Relaxed structures from a DFT study of an adlayer of atomic B on Co(0001)

They can include metastable forms and reference structures, such as a clean host or a free molecule. Learned potentials proposed many of the starting structures, and made any amorphous part.

A slab (B8Co64, net moment 95.8 μB), relaxed in rev-vdW-DF2 with the first 32 atoms held:
72
Lattice="9.913 0 0 -4.9565 8.5849 0 0 0 22.5" pbc="T T F"
Co 0 1.431 6
Co 2.478 1.431 6
Co 4.957 1.431 6
Co 7.435 1.431 6
Co -1.239 3.577 6
Co 1.239 3.577 6
Co 3.717 3.577 6
Co 6.196 3.577 6
Co -2.478 5.723 6
Co 0 5.723 6
Co 2.478 5.723 6
Co 4.957 5.723 6
Co -3.717 7.87 6
Co -1.239 7.87 6
Co 1.239 7.87 6
Co 3.717 7.87 6
Co 1.239 0.715 8.001
Co 3.717 0.715 8.001
Co 6.196 0.715 8.001
Co 8.674 0.715 8.001
Co 0 2.862 8.001
Co 2.478 2.862 8.001
Co 4.957 2.862 8.001
Co 7.435 2.862 8.001
Co -1.239 5.008 8.001
Co 1.239 5.008 8.001
Co 3.717 5.008 8.001
Co 6.196 5.008 8.001
Co -2.478 7.154 8.001
Co 0 7.154 8.001
Co 2.478 7.154 8.001
Co 4.957 7.154 8.001
Co -0.098 1.456 9.927
Co 5 1.472 9.931
Co 7.41 1.399 9.976
Co 2.507 1.474 9.987
Co -1.24 3.556 10.049
Co 1.238 3.555 10.021
Co 3.736 3.607 10.045
Co 6.189 3.604 10.037
Co -2.458 5.681 10.038
Co -0.005 5.718 10.043
Co 2.499 5.719 10.028
Co 1.238 7.851 10.011
Co 5.003 5.757 10.08
Co -3.724 7.9 10.062
Co -1.225 7.88 10.087
Co 3.732 7.85 10.056
B 2.45 0.178 11.521
B 3.922 1.154 11.551
B 0.213 3.261 11.78
Co 0.903 1.338 11.936
Co 7.269 2.692 11.948
Co 5.974 0.639 11.962
Co 8.378 0.626 12.025
Co 4.904 2.854 12.036
Co 2.541 2.955 12.011
Co 1.319 5.01 11.964
Co 3.79 5.077 11.991
Co 2.432 7.114 11.982
Co -1.074 4.802 12.133
Co 6.185 4.882 12.143
Co -2.538 6.86 12.083
Co 0.05 7.061 12.065
Co 4.915 7.266 12.127
B -3.487 8.343 13.04
Co 3.482 0.153 13.175
B -0.072 0.422 13.309
Co -0.799 2.463 13.269
B 7.538 3.867 13.438
B -1.214 6.693 13.485
B -2.311 5.475 13.63

A slab (B10Co64, net moment 90.5 μB), relaxed in rev-vdW-DF2 with the first 32 atoms held:
74
Lattice="9.913 0 0 -4.9565 8.5849 0 0 0 22.5" pbc="T T F"
Co 0 1.431 6
Co 2.478 1.431 6
Co 4.957 1.431 6
Co 7.435 1.431 6
Co -1.239 3.577 6
Co 1.239 3.577 6
Co 3.717 3.577 6
Co 6.196 3.577 6
Co -2.478 5.723 6
Co 0 5.723 6
Co 2.478 5.723 6
Co 4.957 5.723 6
Co -3.717 7.87 6
Co -1.239 7.87 6
Co 1.239 7.87 6
Co 3.717 7.87 6
Co 1.239 0.715 8.001
Co 3.717 0.715 8.001
Co 6.196 0.715 8.001
Co 8.674 0.715 8.001
Co 0 2.862 8.001
Co 2.478 2.862 8.001
Co 4.957 2.862 8.001
Co 7.435 2.862 8.001
Co -1.239 5.008 8.001
Co 1.239 5.008 8.001
Co 3.717 5.008 8.001
Co 6.196 5.008 8.001
Co -2.478 7.154 8.001
Co 0 7.154 8.001
Co 2.478 7.154 8.001
Co 4.957 7.154 8.001
Co 2.475 1.414 9.941
Co 6.208 3.625 9.937
Co -0.037 5.767 9.923
Co -0.012 1.42 9.973
Co 4.899 1.442 9.991
Co 1.168 3.529 10.024
Co -1.244 3.556 9.955
Co 3.785 3.639 10.027
Co -2.442 5.744 9.955
Co 2.451 5.665 9.994
Co -1.195 7.886 10.022
Co 1.323 7.866 10.006
Co 4.946 5.717 10.149
Co 3.758 7.837 10.118
Co -3.67 7.879 10.094
Co 7.39 1.468 10.267
B 5.892 0.566 11.524
B 3.406 2.388 11.509
B 0.96 5.289 11.526
B 7.4 3.265 11.662
B 0.003 0.455 11.865
Co 6.519 5.004 11.922
Co 5.457 2.629 12.029
Co 2.364 4.03 11.981
Co -1.016 4.843 11.981
Co -2.209 6.955 11.987
Co 0.162 7.168 12.035
Co 1.481 1.847 12.08
Co -0.903 2.277 12.08
Co 5.152 7.049 12.103
Co 3.683 0.573 12.162
Co 2.832 6.341 12.206
B -3.31 8.521 12.227
Co 7.961 0.031 12.273
B 0.501 3.623 12.387
Co 4.472 4.723 12.53
B 7.124 1.757 12.567
Co 5.756 0.554 13.43
B 1.686 7.413 13.376
Co 3.615 2.729 13.507
Co 1.081 5.443 13.528
B 2.913 4.814 13.684

A slab (B10Co64, net moment 95.3 μB), relaxed in rev-vdW-DF2 with the first 32 atoms held:
74
Lattice="9.913 0 0 -4.9565 8.5849 0 0 0 22.5" pbc="T T F"
Co 0 1.431 6
Co 2.478 1.431 6
Co 4.957 1.431 6
Co 7.435 1.431 6
Co -1.239 3.577 6
Co 1.239 3.577 6
Co 3.717 3.577 6
Co 6.196 3.577 6
Co -2.478 5.723 6
Co 0 5.723 6
Co 2.478 5.723 6
Co 4.957 5.723 6
Co -3.717 7.87 6
Co -1.239 7.87 6
Co 1.239 7.87 6
Co 3.717 7.87 6
Co 1.239 0.715 8.001
Co 3.717 0.715 8.001
Co 6.196 0.715 8.001
Co 8.674 0.715 8.001
Co 0 2.862 8.001
Co 2.478 2.862 8.001
Co 4.957 2.862 8.001
Co 7.435 2.862 8.001
Co -1.239 5.008 8.001
Co 1.239 5.008 8.001
Co 3.717 5.008 8.001
Co 6.196 5.008 8.001
Co -2.478 7.154 8.001
Co 0 7.154 8.001
Co 2.478 7.154 8.001
Co 4.957 7.154 8.001
Co -1.243 7.761 9.832
Co 2.463 1.453 9.871
Co -1.252 3.57 9.961
Co 1.274 3.616 10.034
Co -2.508 5.703 10.024
Co -0.017 5.727 9.995
Co 4.956 5.767 10.027
Co 1.317 7.89 9.976
Co 7.425 1.425 10.059
Co 0.005 1.484 10.07
Co 6.179 3.552 10.09
Co 2.479 5.734 10.078
Co -3.685 7.907 10.091
Co 3.78 7.886 10.063
Co 4.931 1.38 10.161
Co 3.697 3.587 10.169
B 3.339 0.291 11.316
B 0.021 3.291 11.54
B 3.411 2.015 11.572
Co -0.011 7.474 11.821
Co 7.551 2.829 12.028
Co -1.388 4.899 12.013
Co 6.163 5.036 11.97
Co 2.499 7.231 12.014
Co 8.71 0.732 12.057
Co 1.492 1.046 12.051
Co 3.814 5.129 12.067
Co 0.893 5.175 12.113
Co -2.396 7.115 12.071
Co 5.06 7.273 12.127
Co 6.248 0.793 12.177
Co 5.059 2.94 12.173
Co 2.245 3.337 12.42
Co 3.783 0.73 13.127
Co -0.11 2.473 13.246
B 2.38 5.643 13.239
B -0.75 6.265 13.274
B 0.214 0.387 13.386
B 1.094 6.726 13.517
B -3.261 8.197 13.56
B -1.761 7.547 13.958
B -0.119 7.723 13.995

A slab (B10Co64, net moment 94.5 μB), relaxed in rev-vdW-DF2 with the first 32 atoms held:
74
Lattice="9.913 0 0 -4.9565 8.5849 0 0 0 22.5" pbc="T T F"
Co 0 1.431 6
Co 2.478 1.431 6
Co 4.957 1.431 6
Co 7.435 1.431 6
Co -1.239 3.577 6
Co 1.239 3.577 6
Co 3.717 3.577 6
Co 6.196 3.577 6
Co -2.478 5.723 6
Co 0 5.723 6
Co 2.478 5.723 6
Co 4.957 5.723 6
Co -3.717 7.87 6
Co -1.239 7.87 6
Co 1.239 7.87 6
Co 3.717 7.87 6
Co 1.239 0.715 8.001
Co 3.717 0.715 8.001
Co 6.196 0.715 8.001
Co 8.674 0.715 8.001
Co 0 2.862 8.001
Co 2.478 2.862 8.001
Co 4.957 2.862 8.001
Co 7.435 2.862 8.001
Co -1.239 5.008 8.001
Co 1.239 5.008 8.001
Co 3.717 5.008 8.001
Co 6.196 5.008 8.001
Co -2.478 7.154 8.001
Co 0 7.154 8.001
Co 2.478 7.154 8.001
Co 4.957 7.154 8.001
Co 2.45 1.481 9.853
Co 0.021 5.645 9.864
Co -0.046 1.411 9.972
Co 7.394 1.441 9.998
Co -1.242 3.507 9.987
Co 1.225 3.55 10.04
Co 5.019 5.784 9.993
Co -1.266 7.878 9.959
Co 1.311 7.892 9.963
Co 3.714 3.604 10.118
Co 6.166 3.608 10.087
Co -2.468 5.723 10.055
Co 3.721 7.849 10.126
Co -3.68 7.899 10.097
Co 4.91 1.425 10.16
Co 2.453 5.698 10.245
B 2.662 0.349 11.45
B 3.288 2.051 11.632
Co 0.067 7.04 11.646
B 0.468 3.704 11.948
Co -1.081 4.872 11.875
Co 8.571 0.804 11.994
Co 1.272 1.757 11.963
Co 7.346 2.815 12.014
Co 4.158 5.313 12.037
Co 6.226 0.734 12.055
Co 4.974 2.943 12.142
Co 5.06 7.451 12.143
Co 2.399 3.844 12.173
Co 6.407 5.058 12.177
Co -2.305 7.078 12.213
Co 2.454 7.223 12.299
Co 4.047 0.45 12.845
B -3.338 8.564 12.872
B 2.608 5.479 13.148
B 0.166 0.737 13.208
Co -0.601 2.71 13.241
Co 0.705 5.566 13.34
B 0.731 7.764 13.332
B -2.135 4.11 13.431
B -0.801 7.076 13.618
B -1.662 5.662 13.662

A slab (B11Co64, net moment 90 μB), relaxed in rev-vdW-DF2 with the first 32 atoms held:
75
Lattice="9.913 0 0 -4.9565 8.5849 0 0 0 22.5" pbc="T T F"
Co 0 1.431 6
Co 2.478 1.431 6
Co 4.957 1.431 6
Co 7.435 1.431 6
Co -1.239 3.577 6
Co 1.239 3.577 6
Co 3.717 3.577 6
Co 6.196 3.577 6
Co -2.478 5.723 6
Co 0 5.723 6
Co 2.478 5.723 6
Co 4.957 5.723 6
Co -3.717 7.87 6
Co -1.239 7.87 6
Co 1.239 7.87 6
Co 3.717 7.87 6
Co 1.239 0.715 8.001
Co 3.717 0.715 8.001
Co 6.196 0.715 8.001
Co 8.674 0.715 8.001
Co 0 2.862 8.001
Co 2.478 2.862 8.001
Co 4.957 2.862 8.001
Co 7.435 2.862 8.001
Co -1.239 5.008 8.001
Co 1.239 5.008 8.001
Co 3.717 5.008 8.001
Co 6.196 5.008 8.001
Co -2.478 7.154 8.001
Co 0 7.154 8.001
Co 2.478 7.154 8.001
Co 4.957 7.154 8.001
Co -0.045 1.445 9.904
Co 3.693 3.453 9.911
Co 6.194 3.651 9.872
Co -0.012 5.702 9.943
Co 5.032 5.85 9.881
Co -1.219 7.801 9.943
Co -1.275 3.584 9.985
Co 2.572 1.416 10.138
Co 5.028 1.399 10.125
Co 7.42 1.442 10.118
Co 1.191 3.522 10.109
Co 2.527 5.641 10.069
Co -3.677 7.929 10.148
Co 1.32 7.872 10.063
Co 3.727 7.851 10.103
Co -2.496 5.715 10.223
B 1.108 5.13 11.501
B 4.117 0.207 11.574
Co 4.572 4.576 11.623
B 9.678 0.348 11.682
B 4.168 2.31 11.806
Co 1.082 1.778 11.93
Co 6.156 2.803 11.937
Co -1.169 2.336 12.038
Co 0.136 6.984 11.999
Co -1.087 4.869 12.09
Co 5.077 6.992 12.119
Co -2.242 7.178 12.112
Co 7.781 0.047 12.204
Co 2.496 3.589 12.227
B 0.453 3.601 12.302
Co 2.82 6.241 12.402
B -3.618 8.52 12.431
Co 6.53 5.126 12.729
Co 5.497 0.705 12.896
Co 3.024 1.098 12.894
B 7.241 1.717 13.087
B 7.612 3.524 13.052
B 1.516 7.519 13.175
B 4.565 5.488 13.393
Co 1.042 5.208 13.473
Co 4.49 3.366 13.624
B 3.04 4.757 13.701

A slab (B11Co64, net moment 99.7 μB), relaxed in rev-vdW-DF2 with the first 32 atoms held:
75
Lattice="9.913 0 0 -4.9565 8.5849 0 0 0 22.5" pbc="T T F"
Co 0 1.431 6
Co 2.478 1.431 6
Co 4.957 1.431 6
Co 7.435 1.431 6
Co -1.239 3.577 6
Co 1.239 3.577 6
Co 3.717 3.577 6
Co 6.196 3.577 6
Co -2.478 5.723 6
Co 0 5.723 6
Co 2.478 5.723 6
Co 4.957 5.723 6
Co -3.717 7.87 6
Co -1.239 7.87 6
Co 1.239 7.87 6
Co 3.717 7.87 6
Co 1.239 0.715 8.001
Co 3.717 0.715 8.001
Co 6.196 0.715 8.001
Co 8.674 0.715 8.001
Co 0 2.862 8.001
Co 2.478 2.862 8.001
Co 4.957 2.862 8.001
Co 7.435 2.862 8.001
Co -1.239 5.008 8.001
Co 1.239 5.008 8.001
Co 3.717 5.008 8.001
Co 6.196 5.008 8.001
Co -2.478 7.154 8.001
Co 0 7.154 8.001
Co 2.478 7.154 8.001
Co 4.957 7.154 8.001
Co -3.719 7.864 9.919
Co 4.973 1.443 9.987
Co 7.415 1.439 9.994
Co -0.02 1.458 10.002
Co 2.484 1.451 10.01
Co 6.201 3.55 9.986
Co -2.455 5.711 10.004
Co 4.937 5.688 10.002
Co 3.699 7.849 10.004
Co -1.2 7.873 10.011
Co -1.23 3.589 10.067
Co 1.243 3.57 10.1
Co 3.707 3.579 10.068
Co -0.012 5.729 10.115
Co 2.479 5.738 10.105
Co 1.246 7.853 10.08
Co 1.213 0.689 11.873
Co 8.586 0.726 11.907
Co 3.783 0.797 11.93
Co 6.233 4.913 11.894
Co -2.504 7.224 11.865
Co 5.006 7.164 11.869
Co 6.185 0.72 11.967
Co 7.445 2.848 11.958
Co 4.966 2.875 11.963
Co 1.237 5.02 12.026
Co 2.477 2.842 12.13
Co -0.005 2.872 12.13
Co 3.701 4.999 12.12
Co -1.262 5.022 12.153
Co 0.001 7.158 12.161
Co 2.511 7.186 12.187
B -0.257 1.24 13.435
B 5.203 5.528 13.435
B 2.535 0.876 13.523
B 1.25 1.937 13.51
B -3.033 5.917 13.507
B -1.299 8.202 13.498
B -1.481 6.548 13.57
B 3.923 6.561 13.593
B 4.123 8.217 13.553
B 5.495 7.15 14.012
B -2.794 7.613 14.025

A slab (B11Co64, net moment 99.5 μB), relaxed in rev-vdW-DF2 with the first 32 atoms held:
75
Lattice="9.913 0 0 -4.9565 8.5849 0 0 0 22.5" pbc="T T F"
Co 0 1.431 6
Co 2.478 1.431 6
Co 4.957 1.431 6
Co 7.435 1.431 6
Co -1.239 3.577 6
Co 1.239 3.577 6
Co 3.717 3.577 6
Co 6.196 3.577 6
Co -2.478 5.723 6
Co 0 5.723 6
Co 2.478 5.723 6
Co 4.957 5.723 6
Co -3.717 7.87 6
Co -1.239 7.87 6
Co 1.239 7.87 6
Co 3.717 7.87 6
Co 1.239 0.715 8.001
Co 3.717 0.715 8.001
Co 6.196 0.715 8.001
Co 8.674 0.715 8.001
Co 0 2.862 8.001
Co 2.478 2.862 8.001
Co 4.957 2.862 8.001
Co 7.435 2.862 8.001
Co -1.239 5.008 8.001
Co 1.239 5.008 8.001
Co 3.717 5.008 8.001
Co 6.196 5.008 8.001
Co -2.478 7.154 8.001
Co 0 7.154 8.001
Co 2.478 7.154 8.001
Co 4.957 7.154 8.001
Co -0.011 1.435 10.019
Co 2.483 1.395 9.982
Co 7.406 1.414 10.046
Co -1.232 3.582 10.016
Co 1.224 3.603 10.002
Co 3.724 3.557 9.974
Co 6.221 3.589 9.987
Co 0.01 5.733 10.047
Co 4.97 5.721 9.991
Co -2.443 5.761 10.025
Co -3.705 7.858 10.029
Co 3.68 7.867 9.998
Co 4.956 1.409 10.069
Co 2.472 5.732 10.065
Co -1.232 7.88 10.072
Co 1.244 7.853 10.082
Co 2.386 2.766 11.866
Co 3.761 4.954 11.941
Co 4.899 7.219 11.933
Co 1.196 0.696 11.952
Co 8.654 0.711 11.962
Co 7.546 2.817 11.987
Co 0.004 2.862 11.977
Co 5.003 2.901 11.962
Co -1.211 5.005 11.971
Co 6.305 5.083 11.974
Co -0.034 7.148 12.008
Co 3.652 0.723 12.093
Co 6.16 0.654 12.112
Co 1.216 5.013 12.086
Co 2.498 7.138 12.134
Co -2.516 7.195 12.112
B 6.566 3.731 13.39
B 2.311 3.945 13.419
B 5.891 6.501 13.377
B 6.369 2.087 13.498
B 3.511 2.655 13.502
B 4.8 1.518 13.564
B 2.568 5.599 13.568
B 4.179 6.179 13.595
B 5.424 4.91 13.829
B 3.789 4.452 14.04
B 5.09 3.172 14.092

A slab (B12Co64, net moment 87.9 μB), relaxed in rev-vdW-DF2 with the first 32 atoms held:
76
Lattice="9.913 0 0 -4.9565 8.5849 0 0 0 22.5" pbc="T T F"
Co 0 1.431 6
Co 2.478 1.431 6
Co 4.957 1.431 6
Co 7.435 1.431 6
Co -1.239 3.577 6
Co 1.239 3.577 6
Co 3.717 3.577 6
Co 6.196 3.577 6
Co -2.478 5.723 6
Co 0 5.723 6
Co 2.478 5.723 6
Co 4.957 5.723 6
Co -3.717 7.87 6
Co -1.239 7.87 6
Co 1.239 7.87 6
Co 3.717 7.87 6
Co 1.239 0.715 8.001
Co 3.717 0.715 8.001
Co 6.196 0.715 8.001
Co 8.674 0.715 8.001
Co 0 2.862 8.001
Co 2.478 2.862 8.001
Co 4.957 2.862 8.001
Co 7.435 2.862 8.001
Co -1.239 5.008 8.001
Co 1.239 5.008 8.001
Co 3.717 5.008 8.001
Co 6.196 5.008 8.001
Co -2.478 7.154 8.001
Co 0 7.154 8.001
Co 2.478 7.154 8.001
Co 4.957 7.154 8.001
Co 6.167 3.578 9.82
Co 0 1.392 9.925
Co 2.565 1.487 9.907
Co 4.906 5.844 9.915
Co -1.303 7.865 9.892
Co -1.296 3.539 10.006
Co 3.739 3.584 9.976
Co -0.026 5.745 10.039
Co 2.479 5.716 10.031
Co 1.295 7.841 10.013
Co -3.69 7.904 10.024
Co 7.485 1.402 10.091
Co 5.025 1.397 10.152
Co 1.206 3.53 10.26
Co -2.559 5.647 10.339
Co 3.706 7.836 10.459
B -0.143 8.111 11.419
B 1.469 4.987 11.635
B 0.162 0.196 11.664
Co 5.137 4.498 11.685
Co 1.476 1.622 11.893
Co 6.825 2.906 11.914
B 4.884 2.437 11.986
Co 3.625 0.916 12.088
Co -0.76 2.173 12.06
Co -0.599 4.541 12.1
Co 5.588 6.834 12.12
Co -1.769 7.03 12.125
Co 6.291 0.593 12.248
Co 3.034 3.376 12.261
B -3.125 8.377 12.285
Co 3.251 6.066 12.418
Co 0.663 6.661 12.375
B 0.949 3.378 12.464
B 2.154 7.549 13.043
Co 3.718 8.538 13.02
Co -2.812 5.091 13.116
B 7.731 1.666 13.234
B -1.85 3.392 13.291
B -0.879 5.909 13.379
B 5.043 5.463 13.465
Co 1.543 4.818 13.633
B 3.55 4.605 13.729
Co 5.188 3.473 13.754

A slab (B12Co64, net moment 99.4 μB), relaxed in rev-vdW-DF2 with the first 32 atoms held:
76
Lattice="9.913 0 0 -4.9565 8.5849 0 0 0 22.5" pbc="T T F"
Co 0 1.431 6
Co 2.478 1.431 6
Co 4.957 1.431 6
Co 7.435 1.431 6
Co -1.239 3.577 6
Co 1.239 3.577 6
Co 3.717 3.577 6
Co 6.196 3.577 6
Co -2.478 5.723 6
Co 0 5.723 6
Co 2.478 5.723 6
Co 4.957 5.723 6
Co -3.717 7.87 6
Co -1.239 7.87 6
Co 1.239 7.87 6
Co 3.717 7.87 6
Co 1.239 0.715 8.001
Co 3.717 0.715 8.001
Co 6.196 0.715 8.001
Co 8.674 0.715 8.001
Co 0 2.862 8.001
Co 2.478 2.862 8.001
Co 4.957 2.862 8.001
Co 7.435 2.862 8.001
Co -1.239 5.008 8.001
Co 1.239 5.008 8.001
Co 3.717 5.008 8.001
Co 6.196 5.008 8.001
Co -2.478 7.154 8.001
Co 0 7.154 8.001
Co 2.478 7.154 8.001
Co 4.957 7.154 8.001
Co 2.459 1.41 10.029
Co 4.957 1.43 10.023
Co 7.447 1.401 10.007
Co -1.245 3.556 9.954
Co 1.26 3.58 9.954
Co 3.736 3.6 10.008
Co 6.188 3.604 10.027
Co -0.012 5.737 9.954
Co -1.273 7.871 10.01
Co 1.265 7.861 10.026
Co -0.002 1.394 10.051
Co -2.51 5.742 10.051
Co 2.51 5.739 10.052
Co 4.949 5.727 10.094
Co -3.718 7.86 10.095
Co 3.725 7.873 10.095
Co 2.579 2.845 11.913
Co 7.37 2.781 11.913
Co 0.036 2.888 11.875
Co -1.235 4.965 11.873
Co 1.2 5.022 11.877
Co -0.034 7.249 11.913
Co 3.708 0.731 11.968
Co 6.186 0.697 11.966
Co 4.976 2.862 11.968
Co 4.957 7.152 12.034
Co 1.238 0.697 12.132
Co 8.659 0.739 12.114
Co 3.708 4.981 12.117
Co 6.185 5.016 12.129
Co -2.449 7.158 12.121
Co 2.493 7.157 12.127
B 1.526 2.238 13.455
B -1.327 2.754 13.537
B 1.995 3.913 13.534
B 7.372 3.996 13.456
B -0.669 6.208 13.532
B 1.015 6.64 13.457
B -0.034 1.647 13.563
B -2.274 5.642 13.562
B 2.308 5.587 13.563
B 0.288 3.309 13.98
B -0.995 4.534 13.98
B 0.709 5.033 13.982

A slab (B12Co64, net moment 89.9 μB), relaxed in rev-vdW-DF2 with the first 32 atoms held:
76
Lattice="9.913 0 0 -4.9565 8.5849 0 0 0 22.5" pbc="T T F"
Co 0 1.431 6
Co 2.478 1.431 6
Co 4.957 1.431 6
Co 7.435 1.431 6
Co -1.239 3.577 6
Co 1.239 3.577 6
Co 3.717 3.577 6
Co 6.196 3.577 6
Co -2.478 5.723 6
Co 0 5.723 6
Co 2.478 5.723 6
Co 4.957 5.723 6
Co -3.717 7.87 6
Co -1.239 7.87 6
Co 1.239 7.87 6
Co 3.717 7.87 6
Co 1.239 0.715 8.001
Co 3.717 0.715 8.001
Co 6.196 0.715 8.001
Co 8.674 0.715 8.001
Co 0 2.862 8.001
Co 2.478 2.862 8.001
Co 4.957 2.862 8.001
Co 7.435 2.862 8.001
Co -1.239 5.008 8.001
Co 1.239 5.008 8.001
Co 3.717 5.008 8.001
Co 6.196 5.008 8.001
Co -2.478 7.154 8.001
Co 0 7.154 8.001
Co 2.478 7.154 8.001
Co 4.957 7.154 8.001
Co 2.476 1.401 9.92
Co 2.455 5.67 9.926
Co -0.026 5.769 9.934
Co 4.895 1.433 10.013
Co 0.003 1.45 9.973
Co -1.275 3.561 9.951
Co 3.786 3.628 9.986
Co 6.198 3.584 9.956
Co -2.485 5.693 10.009
Co 4.89 5.799 9.994
Co -1.198 7.846 10.027
Co 1.333 7.878 10.033
Co -3.666 7.883 10.108
Co 3.765 7.887 10.118
Co 7.41 1.468 10.215
Co 1.175 3.553 10.161
B 3.411 2.342 11.477
B 1.119 5.286 11.489
B 5.898 0.654 11.552
B -0.001 0.534 11.872
B 7.331 3.517 11.896
Co 5.876 4.944 11.883
Co -0.88 4.803 11.975
Co 2.95 6.393 12.047
Co -2.252 6.901 12.032
Co 3.695 0.517 12.148
Co 1.522 1.871 12.075
Co -0.925 2.344 12.051
Co 5.307 2.694 12.142
Co 2.619 4.061 12.074
Co 0.246 7.189 12.058
Co 5.121 7.152 12.127
B -3.308 8.527 12.205
Co 7.928 0.107 12.261
B 0.66 3.631 12.378
B 7.065 1.847 12.493
B -2.498 5.119 12.834
Co 5.779 0.51 13.456
Co 1.041 5.368 13.5
B 1.824 7.324 13.479
Co 3.481 2.527 13.628
Co 4.397 4.885 13.561
B 2.821 5.987 14.025
B 2.631 4.282 14.098

A slab (B12Co64, net moment 97.4 μB), relaxed in rev-vdW-DF2 with the first 32 atoms held:
76
Lattice="9.913 0 0 -4.9565 8.5849 0 0 0 22.5" pbc="T T F"
Co 0 1.431 6
Co 2.478 1.431 6
Co 4.957 1.431 6
Co 7.435 1.431 6
Co -1.239 3.577 6
Co 1.239 3.577 6
Co 3.717 3.577 6
Co 6.196 3.577 6
Co -2.478 5.723 6
Co 0 5.723 6
Co 2.478 5.723 6
Co 4.957 5.723 6
Co -3.717 7.87 6
Co -1.239 7.87 6
Co 1.239 7.87 6
Co 3.717 7.87 6
Co 1.239 0.715 8.001
Co 3.717 0.715 8.001
Co 6.196 0.715 8.001
Co 8.674 0.715 8.001
Co 0 2.862 8.001
Co 2.478 2.862 8.001
Co 4.957 2.862 8.001
Co 7.435 2.862 8.001
Co -1.239 5.008 8.001
Co 1.239 5.008 8.001
Co 3.717 5.008 8.001
Co 6.196 5.008 8.001
Co -2.478 7.154 8.001
Co 0 7.154 8.001
Co 2.478 7.154 8.001
Co 4.957 7.154 8.001
Co 2.495 1.427 10.044
Co 4.966 1.429 9.997
Co 7.435 1.441 10.044
Co 0 1.468 9.991
Co -1.261 3.582 10.035
Co 3.708 3.555 10.001
Co -2.49 5.724 10.031
Co 2.464 5.741 9.975
Co 4.99 5.726 9.981
Co -3.71 7.864 10.008
Co -1.238 7.86 10.043
Co 1.237 7.852 10.012
Co 3.722 7.866 9.999
Co 1.264 3.591 10.058
Co 6.201 3.579 10.068
Co 0.008 5.706 10.053
Co 3.721 5.057 11.827
Co 1.142 0.653 11.939
Co 4.955 7.131 11.932
Co 6.167 0.636 11.98
Co 3.776 0.655 12.045
Co 8.705 0.656 11.96
Co 4.888 2.8 11.999
Co 0.017 2.91 12.025
Co -1.282 5.098 12.001
Co 0.003 7.134 11.993
Co -2.49 7.181 11.99
Co 2.494 7.183 11.964
Co 2.492 2.807 12.145
Co 6.153 5.028 12.075
Co 1.346 5.095 12.108
Co 7.389 2.868 12.194
B 2.418 1.047 13.285
B 7.477 1.059 13.438
B 6.03 1.902 13.479
B 5.966 3.557 13.543
B -1.366 3.7 13.476
B 2.965 4.412 13.516
B 4.634 4.51 13.484
B -0.012 4.645 13.471
B -0.989 1.929 13.606
B 1.082 1.987 13.607
B 1.464 3.79 13.758
B 0.005 3.1 14.276

A slab (B14Co64, net moment 96.8 μB), relaxed in rev-vdW-DF2 with the first 32 atoms held:
78
Lattice="9.913 0 0 -4.9565 8.5849 0 0 0 22.5" pbc="T T F"
Co 0 1.431 6
Co 2.478 1.431 6
Co 4.957 1.431 6
Co 7.435 1.431 6
Co -1.239 3.577 6
Co 1.239 3.577 6
Co 3.717 3.577 6
Co 6.196 3.577 6
Co -2.478 5.723 6
Co 0 5.723 6
Co 2.478 5.723 6
Co 4.957 5.723 6
Co -3.717 7.87 6
Co -1.239 7.87 6
Co 1.239 7.87 6
Co 3.717 7.87 6
Co 1.239 0.715 8.001
Co 3.717 0.715 8.001
Co 6.196 0.715 8.001
Co 8.674 0.715 8.001
Co 0 2.862 8.001
Co 2.478 2.862 8.001
Co 4.957 2.862 8.001
Co 7.435 2.862 8.001
Co -1.239 5.008 8.001
Co 1.239 5.008 8.001
Co 3.717 5.008 8.001
Co 6.196 5.008 8.001
Co -2.478 7.154 8.001
Co 0 7.154 8.001
Co 2.478 7.154 8.001
Co 4.957 7.154 8.001
Co 4.917 5.751 9.92
Co -0.006 1.407 10.008
Co 7.426 1.444 10.017
Co 2.493 1.462 10.043
Co -1.251 3.559 10.004
Co 3.719 3.555 10.032
Co 6.217 3.586 10.049
Co -2.491 5.744 9.967
Co -0.026 5.733 9.997
Co 3.699 7.846 10.049
Co -3.722 7.875 9.993
Co 1.244 7.851 10.014
Co 4.961 1.442 10.076
Co 1.255 3.57 10.052
Co 2.46 5.714 10.067
Co -1.237 7.891 10.057
B 6.082 5.146 11.41
Co -1.321 4.993 11.917
Co 1.304 0.691 11.957
Co 6.26 0.651 11.972
Co 8.649 0.662 11.975
Co 0.001 2.803 11.96
Co 1.094 5.009 11.999
Co 3.877 4.954 11.967
Co -2.508 7.143 12.007
Co 0.064 7.147 12.012
Co 5.061 7.077 12.022
Co 3.708 0.75 12.101
Co 7.521 2.792 12.133
Co 5.063 2.966 12.07
Co 2.472 7.106 12.146
Co 2.507 2.884 12.172
Co 6.157 5.18 13.284
B 2.534 4.925 13.413
B 5.009 0.152 13.545
B 0.037 0.655 13.543
B 1.069 2 13.538
B 3.727 6.219 13.522
B -1.182 7.608 13.543
B 3.98 7.889 13.529
B 5.686 1.711 13.582
B -0.428 4.096 13.579
B -1.951 6.08 13.632
B 6.371 3.246 13.749
B 1.231 3.721 13.666
B -2.065 4.28 13.829
